Relaxed point defects in GaAs (F-43m)

Each is one defect in a periodic cell, named by the atoms that it adds and removes. Nearby atoms may have rearranged, and its site needn't be the most stable one. Unless it was free, the lattice is the bulk crystal's, which may come from another functional.

Si in place of one Ga atom (As27Ga26Si, charge -1), relaxed in r2SCAN:
54
Lattice="-8.4997 0 8.4997 0 8.4997 8.4997 -8.4997 8.4997 0" pbc="T T T"
Ga -2.836 2.808 0.029
Ga -5.687 5.66 0.028
Ga -2.852 5.649 2.835
Ga -5.677 8.474 2.863
Ga -8.525 11.321 2.859
As -7.119 7.054 4.238
As -9.947 9.885 4.238
As -4.267 4.235 4.259
Ga -0.058 5.632 5.684
Ga -5.686 5.672 5.672
Ga -2.867 8.443 5.687
Ga -8.502 8.5 5.657
Ga -11.328 11.316 5.672
Ga -5.672 11.329 5.681
As -7.083 4.245 7.082
As -4.258 7.041 7.116
As -9.925 7.078 7.079
As -12.76 9.922 7.08
As -7.093 9.912 7.096
As -9.962 12.747 7.116
Si -7.681 0.809 7.714
Ga -8.492 5.667 8.489
Ga -11.337 8.513 8.487
Ga -5.66 8.499 8.505
Ga -8.504 11.345 8.506
Ga -14.148 11.356 8.525
Ga -11.277 14.23 8.615
As -9.783 15.723 9.767
As -9.914 4.248 9.919
As -12.752 7.087 9.919
As -7.085 7.076 9.925
As -9.929 9.92 9.924
As -4.241 9.888 9.948
As -12.73 12.772 9.935
As -7.115 12.764 9.949
As -15.555 9.94 9.959
Ga -8.506 8.5 11.328
Ga -5.682 11.32 11.318
Ga -8.62 14.227 11.271
Ga -11.276 16.882 11.27
Ga -11.339 11.344 11.353
Ga -14.16 14.166 11.35
As -9.931 7.071 12.746
As -7.093 9.911 12.74
As -12.753 15.593 12.75
As -12.748 9.902 12.77
As -9.908 12.746 12.751
As -15.596 12.752 12.765
Ga -11.342 14.158 14.148
Ga -8.524 11.308 14.185
Ga -14.195 16.978 14.181
As -9.941 9.852 15.61
As -12.746 12.75 15.595
As -15.636 15.549 15.602

Si in place of one Ga atom (As27Ga26Si, charge -3), loosely relaxed in r2SCAN:
54
Lattice="-8.4997 0 8.4997 0 8.4997 8.4997 -8.4997 8.4997 0" pbc="T T T"
Ga -0.02 2.818 2.805
Ga -2.858 5.646 2.842
Ga -5.685 8.487 2.808
As -7.119 7.058 4.2
As -9.946 9.892 4.199
As -4.27 4.229 4.256
Ga -8.517 8.491 5.622
Ga -5.711 5.676 5.661
Ga -2.907 8.482 5.722
Ga -11.304 11.298 5.669
Ga -8.541 14.131 5.704
Ga -8.484 2.706 5.817
Ga -14.249 8.503 5.782
As -7.067 4.251 7.101
As -4.296 7.033 7.095
As -9.931 7.073 7.069
As -12.748 9.945 7.089
As -7.104 9.907 7.073
As -9.96 12.73 7.091
Si -7.456 0.987 7.701
Ga -8.506 5.656 8.494
Ga -11.343 8.508 8.488
Ga -5.679 8.49 8.501
Ga -8.512 11.34 8.501
Ga -2.824 11.267 8.456
Ga -14.081 11.416 8.549
Ga -5.714 14.181 8.47
Ga -11.267 14.243 8.578
As -9.784 15.72 9.779
As -9.952 4.242 9.889
As -12.754 7.063 9.894
As -7.108 7.079 9.939
As -9.925 9.908 9.934
As -4.255 9.893 9.929
As -15.522 9.979 9.904
As -7.108 12.76 9.934
As -12.682 12.814 9.972
Ga -5.685 11.318 11.325
Ga -8.635 14.195 11.281
Ga -11.304 16.877 11.27
Ga -8.531 8.483 11.373
Ga -11.319 11.34 11.387
Ga -14.165 14.183 11.374
As -12.768 9.885 12.742
As -7.092 9.901 12.743
As -15.623 12.749 12.738
As -9.967 7.06 12.766
As -9.859 12.692 12.813
As -12.782 15.624 12.794
Ga -14.181 11.334 14.14
Ga -11.347 14.139 14.13
As -12.76 12.742 15.584
As -15.708 15.6 15.642
As -9.894 9.743 15.669

Si in place of one Ga atom (As27Ga26Si, charge -2, atomic moments summing to 0.5 μB), relaxed in r2SCAN:
54
Lattice="-8.4997 0 8.4997 0 8.4997 8.4997 -8.4997 8.4997 0" pbc="T T T"
Ga -0.021 2.822 2.835
Ga -2.858 5.643 2.838
Ga -5.676 8.478 2.839
As -7.12 7.055 4.219
As -9.948 9.888 4.218
As -4.273 4.23 4.258
Ga -8.51 8.495 5.639
Ga -5.701 5.673 5.669
Ga -2.883 8.456 5.699
Ga -11.319 11.308 5.67
Ga -5.674 11.329 5.661
Ga -8.545 14.131 5.693
As -7.076 4.244 7.093
As -4.276 7.036 7.102
As -9.928 7.075 7.074
As -12.757 9.933 7.086
As -7.099 9.908 7.084
As -9.962 12.739 7.101
Si -7.563 0.924 7.718
Ga -8.499 5.66 8.491
Ga -11.341 8.509 8.488
Ga -5.668 8.493 8.502
Ga -8.509 11.344 8.502
Ga -2.824 11.288 8.49
Ga -14.114 11.386 8.543
Ga -5.7 14.175 8.494
Ga -11.27 14.239 8.594
As -9.784 15.723 9.774
As -9.932 4.244 9.907
As -12.752 7.073 9.907
As -7.096 7.077 9.93
As -9.925 9.913 9.927
As -4.246 9.891 9.935
As -15.537 9.958 9.941
As -7.111 12.764 9.938
As -12.704 12.795 9.952
Ga -8.519 8.489 11.35
Ga -5.686 11.318 11.316
Ga -8.627 14.211 11.273
Ga -11.293 16.879 11.27
Ga -11.327 11.341 11.368
Ga -14.161 14.175 11.361
As -7.095 9.907 12.74
As -9.948 7.058 12.753
As -12.755 9.893 12.756
As -15.605 12.749 12.753
As -9.887 12.721 12.78
As -12.771 15.61 12.774
Ga -11.346 14.149 14.139
Ga -8.511 11.259 14.247
Ga -14.228 16.989 14.233
As -9.913 9.792 15.643
As -12.751 12.745 15.589
As -15.681 15.585 15.632

Si in place of one Ga atom (As64Ga63Si, charge +1), relaxed in r2SCAN:
128
Lattice="-11.3329 0 11.3329 0 11.3329 11.3329 -11.3329 11.3329 0" pbc="T T T"
Ga -2.838 2.837 0.031
Ga -5.668 5.666 0.009
Ga -8.496 8.495 0.033
Si -11.334 11.332 0.003
Ga -2.835 0.032 2.838
Ga -5.673 2.838 2.842
Ga -0.031 2.836 2.837
Ga -8.493 5.659 2.843
Ga -2.84 5.672 2.841
Ga -11.301 8.495 2.839
Ga -5.661 8.492 2.842
Ga -8.496 11.302 2.839
As -4.251 4.25 4.252
As -7.082 7.081 4.254
As -9.914 9.915 4.266
As -12.749 12.751 4.265
Ga -5.667 0.005 5.668
Ga -8.495 2.837 5.664
Ga -2.84 2.839 5.674
Ga -11.326 5.667 5.667
Ga -5.667 5.664 5.669
Ga -0.007 5.666 5.667
Ga -14.165 8.502 5.669
Ga -8.493 8.491 5.675
Ga -2.84 8.493 5.662
Ga -11.333 11.333 5.682
Ga -5.668 11.324 5.667
Ga -8.502 14.166 5.67
As -7.083 4.25 7.084
As -9.917 7.085 7.088
As -4.251 7.082 7.083
As -12.752 9.915 7.087
As -7.085 9.917 7.088
As -15.582 12.749 7.087
As -9.914 12.752 7.087
As -12.749 15.581 7.087
Ga -8.499 0.029 8.5
Ga -11.306 2.836 8.499
Ga -5.662 2.838 8.496
Ga -14.166 5.669 8.501
Ga -8.494 5.671 8.496
Ga -2.84 5.66 8.495
Ga -16.999 8.502 8.502
Ga -11.332 8.502 8.503
Ga -5.672 8.492 8.495
Ga -0.031 8.495 8.497
Ga -14.165 11.334 8.503
Ga -8.502 11.332 8.503
Ga -2.839 11.304 8.496
Ga -11.335 14.163 8.503
Ga -5.67 14.166 8.501
Ga -8.502 16.997 8.502
As -9.919 4.263 9.918
As -12.753 7.087 9.915
As -7.086 7.085 9.919
As -15.581 9.914 9.915
As -9.917 9.918 9.917
As -4.264 9.917 9.917
As -18.404 12.749 9.919
As -12.749 12.749 9.917
As -7.086 12.753 9.915
As -15.581 15.58 9.918
As -9.914 15.58 9.915
As -12.75 18.402 9.917
Ga -8.498 2.836 11.304
Ga -11.335 5.681 11.334
Ga -5.667 5.667 11.328
Ga -14.165 8.502 11.335
Ga -8.502 8.502 11.332
Ga -2.837 8.496 11.302
Ga -16.986 11.331 11.335
Ga -11.333 11.333 11.333
Ga -5.681 11.334 11.334
Ga -14.164 14.163 11.332
Ga -8.502 14.163 11.336
Ga -11.332 16.985 11.334
As -12.749 9.918 12.749
As -21.281 12.717 12.72
As -9.917 12.749 12.75
As -12.718 21.279 12.72
As -12.75 4.263 12.751
As -15.581 7.086 12.75
As -9.915 7.087 12.752
As -18.403 9.915 12.753
As -7.086 9.915 12.752
As -15.58 12.751 12.752
As -4.263 12.75 12.75
As -18.424 15.576 12.752
As -12.751 15.58 12.752
As -7.086 15.58 12.751
As -15.574 18.425 12.752
As -9.915 18.402 12.753
Ga -8.501 5.669 14.165
Ga -11.335 8.502 14.165
Ga -5.668 8.502 14.165
Ga -14.164 11.331 14.164
Ga -8.502 11.335 14.165
Ga -16.997 14.165 14.165
Ga -11.331 14.163 14.165
Ga -14.164 16.997 14.164
As -12.749 7.086 15.582
As -15.58 9.917 15.582
As -9.915 9.915 15.581
As -7.086 12.749 15.583
As -18.424 12.753 15.576
As -12.752 12.752 15.581
As -21.248 15.576 15.576
As -15.583 15.585 15.584
As -9.917 15.579 15.583
As -18.416 18.418 15.584
As -12.751 18.425 15.575
As -15.574 21.249 15.575
Ga -8.502 8.502 16.999
Ga -11.334 11.332 16.987
Ga -14.165 14.165 16.997
Ga -17 17.001 16.999
As -12.751 9.916 18.405
As -9.919 12.75 18.406
As -15.577 12.753 18.423
As -18.416 15.586 18.416
As -12.752 15.576 18.424
As -21.249 18.424 18.425
As -15.585 18.417 18.416
As -18.425 21.25 18.426
As -15.577 15.576 21.248
As -18.425 18.425 21.25
As -12.719 12.715 21.284
As -21.282 21.279 21.284

Si in place of one Ga atom (As64Ga63Si, atomic moments summing to 0.6 μB), relaxed in r2SCAN:
128
Lattice="-11.3329 0 11.3329 0 11.3329 11.3329 -11.3329 11.3329 0" pbc="T T T"
Ga -2.814 2.808 0.04
Ga -5.662 5.659 0.007
Ga -8.507 8.511 0.007
Si -11.295 11.283 0.037
Ga -0.018 2.837 2.839
Ga -2.836 5.674 2.84
Ga -11.336 8.505 2.833
Ga -5.668 8.502 2.833
Ga -8.502 11.325 2.833
Ga -2.858 0.004 2.854
As -4.25 4.248 4.247
As -7.085 7.083 4.245
As -9.92 9.917 4.25
As -12.76 12.752 4.253
Ga -2.836 2.836 5.674
Ga -11.33 5.66 5.673
Ga -5.667 5.665 5.661
Ga -14.171 8.501 5.67
Ga -8.499 8.498 5.663
Ga -2.834 8.496 5.664
Ga -16.993 11.318 5.677
Ga -11.338 11.336 5.665
Ga -5.663 11.327 5.674
Ga -8.502 14.168 5.672
Ga -11.327 16.992 5.677
As -7.083 4.248 7.079
As -9.915 7.085 7.084
As -4.25 7.082 7.079
As -12.75 9.918 7.083
As -7.086 9.913 7.085
As -9.919 12.749 7.083
As -15.586 12.751 7.082
As -12.753 15.587 7.086
Ga -8.48 0.01 8.485
Ga -11.3 2.818 8.519
Ga -5.66 2.838 8.498
Ga -14.165 5.658 8.508
Ga -8.491 5.67 8.495
Ga -2.835 5.665 8.501
Ga -17.002 8.502 8.502
Ga -11.333 8.501 8.498
Ga -5.67 8.489 8.496
Ga -0.009 8.497 8.502
Ga -14.167 11.336 8.498
Ga -8.502 11.331 8.499
Ga -2.822 11.302 8.52
Ga -11.336 14.166 8.499
Ga -5.662 14.163 8.51
Ga -8.501 17.001 8.505
As -9.909 4.262 9.919
As -12.749 7.084 9.916
As -7.081 7.08 9.921
As -15.583 9.919 9.915
As -9.916 9.914 9.916
As -4.261 9.907 9.922
As -12.748 12.749 9.916
As -7.085 12.747 9.918
As -18.412 12.754 9.914
As -15.581 15.585 9.915
As -9.918 15.583 9.917
As -12.754 18.418 9.922
Ga -8.485 2.845 11.322
Ga -11.33 5.675 11.335
Ga -14.165 8.503 11.333
Ga -8.499 8.497 11.334
Ga -2.849 8.488 11.335
Ga -16.994 11.339 11.331
Ga -11.332 11.331 11.333
Ga -5.674 11.328 11.337
Ga -14.165 14.166 11.331
Ga -8.503 14.164 11.334
Ga -16.993 16.991 11.34
Ga -11.337 16.996 11.333
As -15.582 7.089 12.75
As -18.416 9.924 12.746
As -21.274 12.747 12.72
As -9.927 18.425 12.745
As -12.772 21.28 12.746
As -12.748 4.262 12.756
As -9.915 7.085 12.756
As -12.749 9.917 12.752
As -7.087 9.914 12.756
As -9.918 12.749 12.752
As -4.263 12.746 12.76
As -15.581 12.754 12.753
As -18.419 15.585 12.758
As -12.752 15.582 12.753
As -7.091 15.583 12.752
As -15.59 18.414 12.761
Ga -11.333 8.501 14.171
Ga -14.165 11.334 14.168
Ga -8.5 11.334 14.173
Ga -16.996 14.17 14.172
Ga -11.333 14.165 14.169
Ga -5.676 14.166 14.172
Ga -19.832 16.998 14.174
Ga -14.169 16.996 14.173
Ga -8.507 17.004 14.163
Ga -17.001 19.832 14.176
As -12.744 7.082 15.589
As -15.582 9.917 15.582
As -9.914 9.915 15.59
As -7.079 12.744 15.591
As -18.419 12.755 15.584
As -12.752 12.752 15.589
As -21.25 15.577 15.577
As -15.583 15.583 15.596
As -9.916 15.584 15.581
As -18.418 18.415 15.589
As -12.754 18.42 15.585
As -15.589 21.245 15.587
Ga -11.331 11.333 16.999
Ga -14.163 14.164 17.012
Ga -8.496 14.166 16.994
Ga -17 17.002 17.01
Ga -19.83 19.833 17.011
As -12.747 9.913 18.415
As -15.568 12.746 18.438
As -9.91 12.749 18.413
As -18.414 15.581 18.425
As -12.744 15.566 18.439
As -21.249 18.421 18.423
As -15.579 18.414 18.426
As -18.415 21.247 18.417
As -21.257 21.289 21.238
As -12.687 12.691 21.31
As -15.56 15.559 21.265
As -18.42 18.422 21.256

Si in place of one Ga atom (As27Ga26Si, atomic moments summing to 0.5 μB), relaxed in HSE06:
54
Lattice="-8.4997 0 8.4997 0 8.4997 8.4997 -8.4997 8.4997 0" pbc="T T T"
Si -8.483 8.501 0.102
Ga -5.652 2.843 2.813
As -4.239 4.259 4.229
As -7.078 7.099 4.212
As -9.898 9.916 4.211
Ga -2.813 2.836 5.632
Ga -5.665 5.681 5.632
Ga -8.488 8.508 5.644
Ga -5.66 0.036 5.671
Ga -8.461 2.829 5.673
Ga -11.317 5.675 5.657
Ga -0.013 5.684 5.672
Ga -2.812 8.478 5.674
As -7.056 4.263 7.066
As -9.9 7.095 7.069
As -4.248 7.074 7.064
As -12.729 9.944 7.065
As -7.076 9.921 7.07
As -9.923 12.754 7.066
Ga -11.309 2.825 8.506
Ga -5.612 2.885 8.494
Ga -2.868 5.633 8.495
Ga -14.162 5.685 8.505
Ga -8.481 5.674 8.478
Ga -11.319 8.518 8.478
Ga -5.657 8.498 8.478
Ga -8.496 11.343 8.477
As -15.525 9.965 9.842
As -9.952 15.548 9.844
As -9.893 4.258 9.902
As -12.732 7.101 9.902
As -7.07 7.087 9.902
As -9.907 9.93 9.902
As -4.243 9.912 9.902
As -12.738 12.757 9.925
As -7.08 12.755 9.902
Ga -8.469 2.841 11.31
Ga -11.322 5.672 11.313
Ga -5.656 5.673 11.325
Ga -14.151 8.524 11.31
Ga -8.489 8.509 11.308
Ga -2.826 8.489 11.311
Ga -11.321 11.342 11.327
Ga -8.504 14.174 11.309
As -9.903 7.091 12.728
As -7.071 9.924 12.727
As -12.724 9.921 12.753
As -9.9 12.746 12.752
As -15.572 12.767 12.753
As -12.749 15.589 12.753
Ga -14.155 11.337 14.158
As -9.842 9.859 15.626
As -12.735 12.755 15.576
As -15.624 15.651 15.62

Si in place of one Ga atom (As27Ga26Si, charge -1), relaxed in HSE06:
54
Lattice="-8.4997 0 8.4997 0 8.4997 8.4997 -8.4997 8.4997 0" pbc="T T T"
Ga -2.836 2.807 0.03
Ga -5.688 5.662 0.03
Ga -2.85 5.651 2.832
Ga -5.677 8.472 2.862
Ga -8.526 11.321 2.858
As -7.117 7.053 4.239
As -9.947 9.886 4.239
As -4.262 4.239 4.256
Ga -0.058 5.635 5.687
Ga -5.689 5.664 5.674
Ga -2.865 8.441 5.689
Ga -8.502 8.5 5.659
Ga -11.335 11.314 5.674
Ga -5.672 11.328 5.682
As -7.087 4.237 7.086
As -4.261 7.039 7.113
As -9.925 7.079 7.08
As -12.769 9.918 7.084
As -7.093 9.912 7.096
As -9.963 12.744 7.113
Si -7.685 0.808 7.719
Ga -8.491 5.667 8.489
Ga -11.337 8.514 8.487
Ga -5.66 8.5 8.505
Ga -8.503 11.346 8.506
Ga -14.149 11.355 8.531
Ga -11.271 14.234 8.615
As -9.763 15.743 9.741
As -9.912 4.248 9.916
As -12.751 7.089 9.916
As -7.085 7.077 9.923
As -9.927 9.92 9.922
As -4.242 9.889 9.949
As -12.725 12.777 9.938
As -15.559 9.936 9.958
As -7.112 12.764 9.95
Ga -8.505 8.501 11.328
Ga -5.682 11.32 11.326
Ga -8.624 14.234 11.265
Ga -11.269 16.879 11.265
Ga -11.341 11.338 11.354
Ga -14.165 14.164 11.352
As -9.93 7.072 12.744
As -7.096 9.908 12.747
As -9.913 12.749 12.745
As -12.749 15.59 12.743
As -12.751 9.898 12.773
As -15.599 12.749 12.769
Ga -8.528 11.309 14.183
Ga -11.343 14.158 14.153
Ga -14.193 16.974 14.179
As -9.938 9.85 15.612
As -12.748 12.748 15.598
As -15.64 15.555 15.606

Si in place of one Ga atom (As27Ga26Si, charge -3), relaxed in HSE06:
54
Lattice="-8.4997 0 8.4997 0 8.4997 8.4997 -8.4997 8.4997 0" pbc="T T T"
Ga -0.022 2.815 2.801
Ga -2.854 5.65 2.835
Ga -5.689 8.485 2.802
As -7.113 7.058 4.207
As -9.943 9.896 4.205
As -4.262 4.235 4.255
Ga -8.513 8.493 5.626
Ga -5.708 5.67 5.665
Ga -2.912 8.485 5.72
Ga -11.307 11.299 5.672
Ga -8.542 14.128 5.705
Ga -8.493 2.707 5.821
Ga -14.248 8.497 5.787
As -7.07 4.244 7.102
As -4.298 7.036 7.091
As -9.926 7.076 7.07
As -12.753 9.944 7.091
As -7.103 9.908 7.075
As -9.959 12.728 7.09
Si -7.456 0.989 7.7
Ga -2.818 11.26 8.45
Ga -8.505 5.656 8.495
Ga -11.343 8.509 8.488
Ga -5.677 8.492 8.502
Ga -8.51 11.341 8.503
Ga -14.078 11.419 8.551
Ga -11.264 14.246 8.573
As -9.767 15.735 9.753
As -9.951 4.238 9.884
As -12.757 7.064 9.888
As -7.108 7.082 9.938
As -9.922 9.906 9.932
As -4.249 9.894 9.931
As -15.523 9.979 9.899
As -7.106 12.765 9.936
As -12.676 12.821 9.979
Ga -5.683 11.319 11.33
Ga -8.637 14.206 11.278
Ga -11.292 16.874 11.268
Ga -8.532 8.481 11.377
Ga -11.322 11.332 11.388
Ga -14.172 14.179 11.377
As -12.779 9.88 12.74
As -15.63 12.739 12.741
As -9.969 7.06 12.772
As -7.094 9.9 12.751
As -9.863 12.697 12.806
As -12.777 15.621 12.788
Ga -14.183 11.331 14.143
Ga -11.347 14.14 14.137
As -12.766 12.737 15.588
As -15.727 15.609 15.646
As -9.887 9.724 15.673
Ga -14.221 14.189 16.965

Si in place of one Ga atom (As27Ga26Si, charge -2, atomic moments summing to 0.5 μB), relaxed in HSE06:
54
Lattice="-8.4997 0 8.4997 0 8.4997 8.4997 -8.4997 8.4997 0" pbc="T T T"
Ga -0.024 2.819 2.834
Ga -2.853 5.648 2.833
Ga -5.68 8.476 2.837
As -7.114 7.053 4.226
As -9.948 9.892 4.226
As -4.266 4.236 4.255
Ga -8.508 8.496 5.642
Ga -5.701 5.664 5.674
Ga -2.882 8.457 5.701
Ga -11.328 11.306 5.674
Ga -5.675 11.328 5.663
Ga -8.545 14.132 5.696
As -7.081 4.235 7.096
As -4.279 7.037 7.099
As -9.926 7.076 7.075
As -12.767 9.928 7.09
As -7.097 9.909 7.084
As -9.961 12.734 7.098
Si -7.566 0.924 7.72
Ga -8.498 5.66 8.492
Ga -11.342 8.51 8.487
Ga -5.668 8.495 8.502
Ga -8.507 11.343 8.502
Ga -2.819 11.283 8.489
Ga -14.114 11.387 8.546
Ga -5.706 14.181 8.492
Ga -11.267 14.24 8.59
As -9.767 15.74 9.745
As -9.93 4.242 9.902
As -12.754 7.075 9.903
As -7.095 7.078 9.929
As -9.925 9.913 9.926
As -4.244 9.892 9.937
As -15.539 9.957 9.939
As -7.108 12.765 9.939
As -12.699 12.8 9.958
Ga -8.519 8.489 11.349
Ga -5.685 11.318 11.325
Ga -8.628 14.222 11.268
Ga -11.281 16.878 11.267
Ga -11.332 11.333 11.37
Ga -14.168 14.171 11.365
As -7.097 9.904 12.748
As -9.946 7.061 12.755
As -12.762 9.885 12.759
As -15.613 12.742 12.756
As -9.891 12.728 12.77
As -12.764 15.607 12.765
Ga -11.348 14.149 14.145
Ga -8.519 11.265 14.243
Ga -14.224 16.982 14.232
As -9.903 9.786 15.644
As -12.755 12.741 15.595
As -15.691 15.595 15.635
